Relaxed point defects in HfSi (Pnma)

Each is one defect in a periodic cell, named by the atoms that it adds and removes. Nearby atoms may have rearranged, and its site needn't be the most stable one. Unless it was free, the lattice is the bulk crystal's, which may come from another functional.

Pt in place of one Si atom (Hf24PtSi23), relaxed in r2SCAN:
48
Lattice="6.8684 -3.7717 -5.2262 13.7368 -7.5434 0 -6.8684 -7.5434 0" pbc="T T T"
Hf 8.08 -14.142 -4.564
Hf 14.951 -14.142 -4.564
Hf 1.21 -10.366 -4.62
Hf 8.076 -10.369 -4.568
Hf 14.943 -10.376 -4.573
Hf 8.082 -6.602 -4.565
Si 10.006 -16.027 -4.509
Si 3.139 -12.252 -4.507
Si 10.014 -12.261 -4.5
Si 16.872 -12.257 -4.504
Si 3.141 -8.48 -4.501
Si 10.012 -8.49 -4.502
Hf 11.513 -14.14 -3.261
Si 6.58 -12.258 -3.336
Si 13.449 -12.256 -3.33
Hf 4.641 -10.366 -3.27
Hf 11.508 -10.373 -3.264
Si -0.285 -8.486 -3.33
Si 6.577 -8.484 -3.333
Si 13.447 -8.487 -3.337
Hf 4.641 -6.597 -3.262
Hf 11.511 -6.6 -3.271
Si 6.585 -4.713 -3.334
Hf 4.591 -2.83 -3.293
Hf 9.107 -16.029 -1.956
Hf 2.247 -12.276 -1.968
Hf 9.099 -12.252 -1.955
Hf 2.25 -8.479 -1.959
Hf 9.092 -8.497 -1.961
Hf 2.237 -4.712 -1.952
Si 7.156 -14.144 -1.893
Pt 0.242 -10.372 -1.923
Si 7.161 -10.378 -1.88
Si 14.036 -10.369 -1.885
Si 0.292 -6.591 -1.888
Si 7.159 -6.612 -1.888
Hf 5.667 -12.263 -0.658
Si 3.731 -10.378 -0.724
Si 10.596 -10.37 -0.716
Hf 12.532 -8.487 -0.661
Si -3.147 -6.585 -0.727
Si 3.725 -6.616 -0.718
Si 10.596 -6.606 -0.731
Hf -1.205 -4.702 -0.653
Si 3.738 -2.829 -0.718
Hf -1.224 -8.456 -0.636
Hf 5.669 -8.501 -0.647
Hf 5.643 -4.747 -0.633
